Relaxed structures: Fm-3m SrSe(100) on Pm-3m Na3OCl(100)

1 cell of SrSe(100) on 1 of Na3OCl(100), with [01-1] along [010]; the film is strained by +0.3% and +0.3% in the plane and +0.2% along its normal. The learned potential PET-MAD placed the film on the substrate, for up to three pairs of terminations. DFT then relaxed up to 6 Å on each side of the interface, with the rest of the substrate held and the rest of the film rigid, and the same atoms of each slab alone.

The interface (5 Cl, 15 Na, 5 O, 6 Se and 6 Sr atoms), relaxed in r2SCAN+rVV10:
37
Lattice="4.4327 0 0 0 4.4327 0 0 0 51.2" pbc="T T F"
Na 2.217 2.217 6.66
Cl 4.425 0.002 6.766
O 2.216 2.218 8.837
Na 2.204 0.002 8.857
Na 4.432 2.222 8.852
Cl 4.429 0.008 11.062
Na 2.211 2.21 11.057
Na 2.216 0 13.27
Na 0 2.216 13.27
O 2.216 2.216 13.27
Cl 0 0 15.486
Na 2.216 2.216 15.486
Na 2.216 0 17.703
Na 0 2.216 17.703
O 2.216 2.216 17.703
Cl 0 0 19.919
Na 2.216 2.216 19.919
Na 2.216 0 22.135
Na 0 2.216 22.135
O 2.216 2.216 22.135
Cl 4.429 0 24.309
Na 2.218 2.209 24.352
Na 4.428 2.199 26.546
Na 2.21 4.424 26.544
O 2.212 2.208 26.59
Se 4.427 4.424 28.842
Sr 2.211 2.209 28.988
Se 2.21 2.205 32.094
Sr 4.427 4.422 32.062
Sr 2.21 2.204 35.191
Se 4.426 4.42 35.191
Se 2.21 2.204 38.322
Sr 4.426 4.42 38.322
Se 4.427 4.424 41.431
Sr 2.215 2.209 41.456
Sr 4.428 4.424 44.489
Se 2.211 2.208 44.571

The strained slab of Fm-3m SrSe(100) alone (6 Se and 6 Sr atoms), relaxed in r2SCAN+rVV10:
12
Lattice="4.4327 0 0 0 4.4327 0 0 0 28.8" pbc="T T F"
Se 4.427 4.421 6.587
Sr 2.211 2.204 6.668
Se 2.209 2.204 9.727
Sr 4.426 4.419 9.701
Sr 2.21 2.201 12.834
Se 4.426 4.417 12.834
Se 2.21 2.201 15.965
Sr 4.426 4.417 15.965
Sr 2.215 2.205 19.098
Se 4.427 4.421 19.073
Sr 4.428 4.421 22.132
Se 2.21 2.205 22.213

The interface (5 Cl, 15 Na, 5 O, 6 Se and 6 Sr atoms), relaxed in r2SCAN+rVV10:
37
Lattice="4.4327 0 0 0 4.4327 0 0 0 51.84" pbc="T T F"
Na 2.219 0 6.72
Na 0.001 2.216 6.722
O 2.213 2.216 6.758
Cl 4.425 0.006 8.92
Na 2.211 2.211 8.97
Na 2.216 0 11.188
Na 0 2.216 11.188
O 2.216 2.216 11.188
Cl 0 0 13.405
Na 2.216 2.216 13.405
Na 2.216 0 15.621
Na 0 2.216 15.621
O 2.216 2.216 15.621
Cl 0 0 17.837
Na 2.216 2.216 17.837
Na 2.216 0 20.054
Na 0 2.216 20.054
O 2.216 2.216 20.054
Cl 4.43 0.032 22.259
Na 2.222 2.204 22.266
Na 2.218 0.017 24.473
Na 0.011 2.226 24.469
O 2.225 2.231 24.483
Cl 0.001 0.012 26.522
Na 2.236 2.232 26.699
Sr 0.007 0.003 29.527
Se 2.221 2.222 29.523
Se 0.007 0.002 32.624
Sr 2.227 2.215 32.632
Se 2.228 2.212 35.741
Sr 0.011 4.428 35.741
Sr 2.228 2.212 38.872
Se 0.011 4.428 38.872
Sr 0.016 0 42.006
Se 2.228 2.215 41.98
Sr 2.229 2.215 45.039
Se 0.012 0 45.12
